Relaxed structures from a DFT study of MoS2 (P63/mmc); 2H polytype, in tension along [2-1-10]

They can include metastable forms, forms that only their symmetry keeps from distorting, and reference structures, such as a clean host or a free molecule. Many lattices were held, and may come from another functional.

The crystal (MoS2), relaxed in r2SCAN+rVV10 with its tensile strain held at 1% and its other strains free:
{"group": "Cmcm", "cell": {"a": 3.206, "b": 5.483, "c": 12.41}, "sites": [["Mo", "4c", 0, 0.3334, 0.25], ["S", "8f", 0, 0.3325, 0.625]]}

The crystal (MoS2), relaxed in r2SCAN+rVV10 with its tensile strain held at 2.5% and its other strains free:
{"group": "Cmcm", "cell": {"a": 3.253, "b": 5.461, "c": 12.381}, "sites": [["Mo", "4c", 0, 0.3342, 0.25], ["S", "8f", 0, 0.3307, 0.6251]]}

The crystal (MoS2), relaxed in r2SCAN+rVV10 with its tensile strain held at 5% and its other strains free:
{"group": "Cmcm", "cell": {"a": 3.333, "b": 5.422, "c": 12.327}, "sites": [["Mo", "4c", 0, 0.3361, 0.25], ["S", "8f", 0, 0.3268, 0.6253]]}

The crystal (MoS2), relaxed in r2SCAN+rVV10 with its tensile strain held at 7.5% and its other strains free:
{"group": "Cmcm", "cell": {"a": 3.412, "b": 5.381, "c": 12.268}, "sites": [["Mo", "4c", 0, 0.1602, 0.75], ["S", "8f", 0, 0.1787, 0.1255]]}

The crystal (MoS2), relaxed in r2SCAN+rVV10 with its tensile strain held at 10% and its other strains free:
{"group": "Cmcm", "cell": {"a": 3.492, "b": 5.334, "c": 12.215}, "sites": [["Mo", "4c", 0, 0.344, 0.25], ["S", "8f", 0, 0.3146, 0.6257]]}

The crystal (MoS2), relaxed in r2SCAN+rVV10 with its tensile strain held at 12.5% and its other strains free:
{"group": "Cmcm", "cell": {"a": 3.571, "b": 5.278, "c": 12.165}, "sites": [["Mo", "4c", 0, 0.3496, 0.25], ["S", "8f", 0, 0.3062, 0.6259]]}

The crystal (MoS2), relaxed in r2SCAN+rVV10 with its tensile strain held at 15% and its other strains free:
{"group": "Cmcm", "cell": {"a": 3.65, "b": 5.214, "c": 12.106}, "sites": [["Mo", "4c", 0, 0.3586, 0.25], ["S", "8f", 0, 0.2936, 0.6261]]}

The crystal (MoS2), relaxed in r2SCAN+rVV10 with its tensile strain held at 17.5% and its other strains free:
{"group": "Cmcm", "cell": {"a": 3.73, "b": 5.139, "c": 11.828}, "sites": [["Mo", "4c", 0, 0.431, 0.25], ["S", "8f", 0, 0.2162, 0.6242]]}

The crystal (MoS2), relaxed in r2SCAN+rVV10 with its tensile strain held at 16.25% and its other strains free:
{"group": "Cmcm", "cell": {"a": 3.69, "b": 5.188, "c": 11.877}, "sites": [["Mo", "4c", 0, 0.4404, 0.25], ["S", "8f", 0, 0.2097, 0.6242]]}

The crystal (MoS2), relaxed in r2SCAN+rVV10 with its tensile strain held at 15.62% and its other strains free:
{"group": "Cmcm", "cell": {"a": 3.67, "b": 5.204, "c": 11.915}, "sites": [["Mo", "4c", 0, 0.0546, 0.75], ["S", "8f", 0, 0.2942, 0.1244]]}

The crystal (MoS2), relaxed in r2SCAN+rVV10 with its tensile strain held at 15.31% and its other strains free:
{"group": "Cmcm", "cell": {"a": 3.66, "b": 5.206, "c": 12.064}, "sites": [["Mo", "4c", 0, 0.1286, 0.75], ["S", "8f", 0, 0.2198, 0.1258]]}

The crystal (MoS2), relaxed in r2SCAN+rVV10 with its tensile strain held at 15.93% and its other strains free:
{"group": "Cmcm", "cell": {"a": 3.68, "b": 5.198, "c": 11.83}, "sites": [["Mo", "4c", 0, 0.4505, 0.25], ["S", "8f", 0, 0.2002, 0.6237]]}

The crystal (MoS2), relaxed in r2SCAN+rVV10 with its tensile strain held at 16.88% and its other strains free:
{"group": "Cmcm", "cell": {"a": 3.71, "b": 5.166, "c": 11.895}, "sites": [["Mo", "4c", 0, 0.4379, 0.75], ["S", "8f", 0, 0.211, 0.1246]]}

The crystal (MoS2), relaxed in r2SCAN+rVV10 with its tensile strain held at 22.5% and its other strains free:
{"group": "Cmcm", "cell": {"a": 3.888, "b": 4.963, "c": 11.689}, "sites": [["Mo", "4c", 0, 0.419, 0.25], ["S", "8f", 0, 0.2163, 0.6242]]}

The crystal (MoS2), relaxed in r2SCAN+rVV10 with its tensile strain held at 25% and its other strains free:
{"group": "Cmcm", "cell": {"a": 3.968, "b": 4.841, "c": 11.669}, "sites": [["Mo", "4c", 0, 0.4043, 0.25], ["S", "8f", 0, 0.2217, 0.6246]]}

The crystal (MoS2), relaxed in r2SCAN+rVV10 with its tensile strain held at 20% and its other strains free:
{"group": "Cmcm", "cell": {"a": 3.809, "b": 5.066, "c": 11.749}, "sites": [["Mo", "4c", 0, 0.0722, 0.25], ["S", "8f", 0, 0.2852, 0.624]]}

The crystal (MoS2), relaxed in rev-vdW-DF2 with its tensile strain held at 1% and its other strains free:
{"group": "Cmcm", "cell": {"a": 3.201, "b": 5.475, "c": 12.346}, "sites": [["Mo", "4c", 0, 0.3333, 0.25], ["S", "8f", 0, 0.3326, 0.6232]]}

The crystal (MoS2), relaxed in rev-vdW-DF2 with its tensile strain held at 2.5% and its other strains free:
{"group": "Cmcm", "cell": {"a": 3.248, "b": 5.454, "c": 12.317}, "sites": [["Mo", "4c", 0, 0.3341, 0.75], ["S", "8f", 0, 0.3306, 0.1234]]}

The crystal (MoS2), relaxed in rev-vdW-DF2 with its tensile strain held at 5% and its other strains free:
{"group": "Cmcm", "cell": {"a": 3.327, "b": 5.415, "c": 12.262}, "sites": [["Mo", "4c", 0, 0.1636, 0.75], ["S", "8f", 0, 0.1738, 0.1236]]}

The crystal (MoS2), relaxed in rev-vdW-DF2 with its tensile strain held at 7.5% and its other strains free:
{"group": "Cmcm", "cell": {"a": 3.407, "b": 5.376, "c": 12.201}, "sites": [["Mo", "4c", 0, 0.3402, 0.25], ["S", "8f", 0, 0.3204, 0.6239]]}

The crystal (MoS2), relaxed in rev-vdW-DF2 with its tensile strain held at 10% and its other strains free:
{"group": "Cmcm", "cell": {"a": 3.486, "b": 5.328, "c": 12.149}, "sites": [["Mo", "4c", 0, 0.3442, 0.75], ["S", "8f", 0, 0.3136, 0.1241]]}

The crystal (MoS2), relaxed in rev-vdW-DF2 with its tensile strain held at 12.5% and its other strains free:
{"group": "Cmcm", "cell": {"a": 3.565, "b": 5.272, "c": 12.099}, "sites": [["Mo", "4c", 0, 0.3498, 0.25], ["S", "8f", 0, 0.3052, 0.6244]]}

The crystal (MoS2), relaxed in rev-vdW-DF2 with its tensile strain held at 15% and its other strains free:
{"group": "Cmcm", "cell": {"a": 3.644, "b": 5.208, "c": 11.829}, "sites": [["Mo", "4c", 0, 0.4491, 0.25], ["S", "8f", 0, 0.2014, 0.6226]]}

The crystal (MoS2), relaxed in rev-vdW-DF2 with its tensile strain held at 13.75% and its other strains free:
{"group": "Cmcm", "cell": {"a": 3.605, "b": 5.242, "c": 12.076}, "sites": [["Mo", "4c", 0, 0.3531, 0.25], ["S", "8f", 0, 0.2998, 0.6245]]}

The crystal (MoS2), relaxed in rev-vdW-DF2 with its tensile strain held at 17.5% and its other strains free:
{"group": "Cmcm", "cell": {"a": 3.724, "b": 5.139, "c": 12.081}, "sites": [["Mo", "4c", 0, 0.449, 0.25], ["S", "8f", 0, 0.1972, 0.6259]]}

The crystal (MoS2), relaxed in rev-vdW-DF2 with its tensile strain held at 14.37% and its other strains free:
{"group": "Cmcm", "cell": {"a": 3.624, "b": 5.225, "c": 12.046}, "sites": [["Mo", "4c", 0, 0.1397, 0.75], ["S", "8f", 0, 0.2084, 0.1244]]}

The crystal (MoS2), relaxed in rev-vdW-DF2 with its tensile strain held at 14.68% and its other strains free:
{"group": "Cmcm", "cell": {"a": 3.634, "b": 5.215, "c": 12.03}, "sites": [["Mo", "4c", 0, 0.3661, 0.75], ["S", "8f", 0, 0.2853, 0.1244]]}

The crystal (MoS2), relaxed in rev-vdW-DF2 with its tensile strain held at 16.25% and its other strains free:
{"group": "Cmcm", "cell": {"a": 3.684, "b": 5.187, "c": 11.737}, "sites": [["Mo", "4c", 0, 0.05, 0.75], ["S", "8f", 0, 0.3008, 0.122]]}

The crystal (MoS2), relaxed in rev-vdW-DF2 with its tensile strain held at 15.62% and its other strains free:
{"group": "Cmcm", "cell": {"a": 3.664, "b": 5.204, "c": 11.697}, "sites": [["Mo", "4c", 0, 0.0439, 0.75], ["S", "8f", 0, 0.3061, 0.1213]]}

The crystal (MoS2), relaxed in rev-vdW-DF2 with its tensile strain held at 15.31% and its other strains free:
{"group": "Cmcm", "cell": {"a": 3.654, "b": 5.207, "c": 11.789}, "sites": [["Mo", "4c", 0, 0.4482, 0.25], ["S", "8f", 0, 0.2021, 0.6222]]}

The crystal (MoS2), relaxed in rev-vdW-DF2 with its tensile strain held at 15.93% and its other strains free:
{"group": "Cmcm", "cell": {"a": 3.674, "b": 5.188, "c": 11.776}, "sites": [["Mo", "4c", 0, 0.0522, 0.75], ["S", "8f", 0, 0.2986, 0.1223]]}

The crystal (MoS2), relaxed in rev-vdW-DF2 with its tensile strain held at 20% and its other strains free:
{"group": "Cmcm", "cell": {"a": 3.803, "b": 5.061, "c": 11.611}, "sites": [["Mo", "4c", 0, 0.4347, 0.25], ["S", "8f", 0, 0.2062, 0.6218]]}

The crystal (MoS2), relaxed in rev-vdW-DF2 with its tensile strain held at 16.88% and its other strains free:
{"group": "Cmcm", "cell": {"a": 3.704, "b": 5.16, "c": 11.777}, "sites": [["Mo", "4c", 0, 0.0584, 0.25], ["S", "8f", 0, 0.2942, 0.6226]]}

The crystal (MoS2), relaxed in rev-vdW-DF2 with its tensile strain held at 16.57% and its other strains free:
{"group": "Cmcm", "cell": {"a": 3.694, "b": 5.175, "c": 11.76}, "sites": [["Mo", "4c", 0, 0.4477, 0.25], ["S", "8f", 0, 0.2006, 0.6223]]}

The crystal (MoS2), relaxed in rev-vdW-DF2 with its tensile strain held at 17.19% and its other strains free:
{"group": "Cmcm", "cell": {"a": 3.714, "b": 5.152, "c": 11.725}, "sites": [["Mo", "4c", 0, 0.4424, 0.25], ["S", "8f", 0, 0.2044, 0.6221]]}

The crystal (MoS2), relaxed in rev-vdW-DF2 with its tensile strain held at 18.75% and its other strains free:
{"group": "Cmcm", "cell": {"a": 3.763, "b": 5.105, "c": 11.634}, "sites": [["Mo", "4c", 0, 0.4352, 0.75], ["S", "8f", 0, 0.2087, 0.1216]]}

The crystal (MoS2), relaxed in rev-vdW-DF2 with its tensile strain held at 18.12% and its other strains free:
{"group": "Cmcm", "cell": {"a": 3.743, "b": 5.122, "c": 11.707}, "sites": [["Mo", "4c", 0, 0.4355, 0.25], ["S", "8f", 0, 0.2095, 0.6223]]}

The crystal (MoS2), relaxed in rev-vdW-DF2 with its tensile strain held at 17.81% and its other strains free:
{"group": "Cmcm", "cell": {"a": 3.733, "b": 5.131, "c": 11.732}, "sites": [["Mo", "4c", 0, 0.4363, 0.75], ["S", "8f", 0, 0.2093, 0.1225]]}

The crystal (MoS2), relaxed in rev-vdW-DF2 with its tensile strain held at 18.44% and its other strains free:
{"group": "Cmcm", "cell": {"a": 3.753, "b": 5.111, "c": 11.653}, "sites": [["Mo", "4c", 0, 0.4371, 0.25], ["S", "8f", 0, 0.2074, 0.6217]]}

The crystal (MoS2), relaxed in rev-vdW-DF2 with its tensile strain held at 19.38% and its other strains free:
{"group": "Cmcm", "cell": {"a": 3.783, "b": 5.073, "c": 11.713}, "sites": [["Mo", "4c", 0, 0.0713, 0.75], ["S", "8f", 0, 0.2869, 0.1227]]}

The crystal (MoS2), relaxed in rev-vdW-DF2 with its tensile strain held at 19.06% and its other strains free:
{"group": "Cmcm", "cell": {"a": 3.773, "b": 5.087, "c": 11.683}, "sites": [["Mo", "4c", 0, 0.4369, 0.25], ["S", "8f", 0, 0.2057, 0.6224]]}

The crystal (MoS2), relaxed in rev-vdW-DF2 with its tensile strain held at 19.69% and its other strains free:
{"group": "Cmcm", "cell": {"a": 3.793, "b": 5.07, "c": 11.572}, "sites": [["Mo", "4c", 0, 0.0607, 0.75], ["S", "8f", 0, 0.298, 0.1213]]}

The crystal (MoS2), relaxed in rev-vdW-DF2 with its tensile strain held at 22.5% and its other strains free:
{"group": "Cmcm", "cell": {"a": 3.882, "b": 4.949, "c": 11.588}, "sites": [["Mo", "4c", 0, 0.0856, 0.25], ["S", "8f", 0, 0.2815, 0.6223]]}

The crystal (MoS2), relaxed in rev-vdW-DF2 with its tensile strain held at 20.76% and its other strains free:
{"group": "Cmcm", "cell": {"a": 3.827, "b": 5.024, "c": 11.649}, "sites": [["Mo", "4c", 0, 0.0772, 0.75], ["S", "8f", 0, 0.2845, 0.1225]]}

The crystal (MoS2), relaxed in rev-vdW-DF2 with its tensile strain held at 19.69% and its other strains free:
{"group": "Cmcm", "cell": {"a": 3.793, "b": 5.069, "c": 11.64}, "sites": [["Mo", "4c", 0, 0.0663, 0.25], ["S", "8f", 0, 0.2923, 0.622]]}

The crystal (MoS2), relaxed in optB88-vdW with its tensile strain held at 1% and its other strains free:
{"group": "Cmcm", "cell": {"a": 3.226, "b": 5.517, "c": 12.46}, "sites": [["Mo", "4c", 0, 0.3333, 0.25], ["S", "8f", 0, 0.3326, 0.6243]]}

The crystal (MoS2), relaxed in optB88-vdW with its tensile strain held at 2.5% and its other strains free:
{"group": "Cmcm", "cell": {"a": 3.273, "b": 5.495, "c": 12.43}, "sites": [["Mo", "4c", 0, 0.1661, 0.25], ["S", "8f", 0, 0.1691, 0.6245]]}

The crystal (MoS2), relaxed in optB88-vdW with its tensile strain held at 5% and its other strains free:
{"group": "Cmcm", "cell": {"a": 3.353, "b": 5.456, "c": 12.373}, "sites": [["Mo", "4c", 0, 0.3364, 0.25], ["S", "8f", 0, 0.3265, 0.6247]]}

The crystal (MoS2), relaxed in optB88-vdW with its tensile strain held at 7.5% and its other strains free:
{"group": "Cmcm", "cell": {"a": 3.433, "b": 5.413, "c": 12.312}, "sites": [["Mo", "4c", 0, 0.3419, 0.25], ["S", "8f", 0, 0.3188, 0.6248]]}

The crystal (MoS2), relaxed in optB88-vdW with its tensile strain held at 10% and its other strains free:
{"group": "Cmcm", "cell": {"a": 3.513, "b": 5.367, "c": 12.261}, "sites": [["Mo", "4c", 0, 0.3468, 0.75], ["S", "8f", 0, 0.3114, 0.125]]}

The crystal (MoS2), relaxed in optB88-vdW with its tensile strain held at 12.5% and its other strains free:
{"group": "Cmcm", "cell": {"a": 3.593, "b": 5.309, "c": 12.21}, "sites": [["Mo", "4c", 0, 0.3543, 0.25], ["S", "8f", 0, 0.301, 0.6253]]}

The crystal (MoS2), relaxed in optB88-vdW with its tensile strain held at 15% and its other strains free:
{"group": "Cmcm", "cell": {"a": 3.673, "b": 5.255, "c": 11.945}, "sites": [["Mo", "4c", 0, 0.4485, 0.75], ["S", "8f", 0, 0.2031, 0.1235]]}

The crystal (MoS2), relaxed in optB88-vdW with its tensile strain held at 13.75% and its other strains free:
{"group": "Cmcm", "cell": {"a": 3.633, "b": 5.277, "c": 12.179}, "sites": [["Mo", "4c", 0, 0.3596, 0.75], ["S", "8f", 0, 0.2938, 0.1253]]}

The crystal (MoS2), relaxed in optB88-vdW with its tensile strain held at 14.37% and its other strains free:
{"group": "Cmcm", "cell": {"a": 3.653, "b": 5.261, "c": 12.148}, "sites": [["Mo", "4c", 0, 0.367, 0.75], ["S", "8f", 0, 0.2855, 0.1252]]}

The crystal (MoS2), relaxed in optB88-vdW with its tensile strain held at 14.68% and its other strains free:
{"group": "Cmcm", "cell": {"a": 3.662, "b": 5.256, "c": 11.999}, "sites": [["Mo", "4c", 0, 0.0516, 0.25], ["S", "8f", 0, 0.2965, 0.6239]]}

The crystal (MoS2), relaxed in optB88-vdW with its tensile strain held at 17.5% and its other strains free:
{"group": "Cmcm", "cell": {"a": 3.753, "b": 5.18, "c": 11.873}, "sites": [["Mo", "4c", 0, 0.4403, 0.25], ["S", "8f", 0, 0.2069, 0.6234]]}

The crystal (MoS2), relaxed in optB88-vdW with its tensile strain held at 16.25% and its other strains free:
{"group": "Cmcm", "cell": {"a": 3.713, "b": 5.217, "c": 11.918}, "sites": [["Mo", "4c", 0, 0.0563, 0.75], ["S", "8f", 0, 0.2943, 0.1236]]}

The crystal (MoS2), relaxed in optB88-vdW with its tensile strain held at 20% and its other strains free:
{"group": "Cmcm", "cell": {"a": 3.832, "b": 5.1, "c": 11.798}, "sites": [["Mo", "4c", 0, 0.4318, 0.75], ["S", "8f", 0, 0.2102, 0.1234]]}

The crystal (MoS2), relaxed in optB88-vdW with its tensile strain held at 25% and its other strains free:
{"group": "Cmcm", "cell": {"a": 3.992, "b": 4.883, "c": 11.72}, "sites": [["Mo", "4c", 0, 0.0906, 0.75], ["S", "8f", 0, 0.2832, 0.1239]]}

The crystal (MoS2), relaxed in optB88-vdW with its tensile strain held at 22.5% and its other strains free:
{"group": "Cmcm", "cell": {"a": 3.912, "b": 5.0, "c": 11.744}, "sites": [["Mo", "4c", 0, 0.4216, 0.25], ["S", "8f", 0, 0.2134, 0.6235]]}
